Relaxed crystal structures

NaHgIn3Sb4 (P-43m), relaxed in r2SCAN+rVV10:
{"group": "P-43m", "cell": {"a": 6.627}, "sites": [["Hg", "1a", 0, 0, 0], ["Na", "1b", 0.5, 0.5, 0.5], ["In", "3c", 0, 0.5, 0.5], ["Sb", "4e", 0.2426, 0.2426, 0.2426]]}

LiHgIn3Sb4 (P-43m), relaxed in r2SCAN+rVV10:
{"group": "P-43m", "cell": {"a": 6.565}, "sites": [["Hg", "1a", 0, 0, 0], ["Li", "1b", 0.5, 0.5, 0.5], ["In", "3c", 0, 0.5, 0.5], ["Sb", "4e", 0.2461, 0.2461, 0.2461]]}

LiHgInSb2 (R3m), relaxed in r2SCAN+rVV10:
{"group": "R3m", "cell": {"a": 4.686, "c": 22.653}, "sites": [["Sb", "3a", 0, 0, 0], ["In", "3a", 0, 0, 0.1274], ["Li", "3a", 0, 0, 0.371], ["Sb", "3a", 0, 0, 0.503], ["Hg", "3a", 0, 0, 0.6272]]}

NaIn4SnSb3 (P-43m), relaxed in r2SCAN+rVV10:
{"group": "P-43m", "cell": {"a": 6.644}, "sites": [["Sn", "1a", 0, 0, 0], ["Na", "1b", 0.5, 0.5, 0.5], ["Sb", "3c", 0, 0.5, 0.5], ["In", "4e", 0.2374, 0.2374, 0.2374]]}

NaIn4GeSb3 (P-43m), relaxed in r2SCAN+rVV10:
{"group": "P-43m", "cell": {"a": 6.523}, "sites": [["Ge", "1a", 0, 0, 0], ["Na", "1b", 0.5, 0.5, 0.5], ["Sb", "3c", 0, 0.5, 0.5], ["In", "4e", 0.2294, 0.2294, 0.2294]]}

NaIn4PbSb3 (P-43m), relaxed in r2SCAN+rVV10:
{"group": "P-43m", "cell": {"a": 6.686}, "sites": [["Pb", "1a", 0, 0, 0], ["Na", "1b", 0.5, 0.5, 0.5], ["Sb", "3c", 0, 0.5, 0.5], ["In", "4e", 0.2395, 0.2395, 0.2395]]}
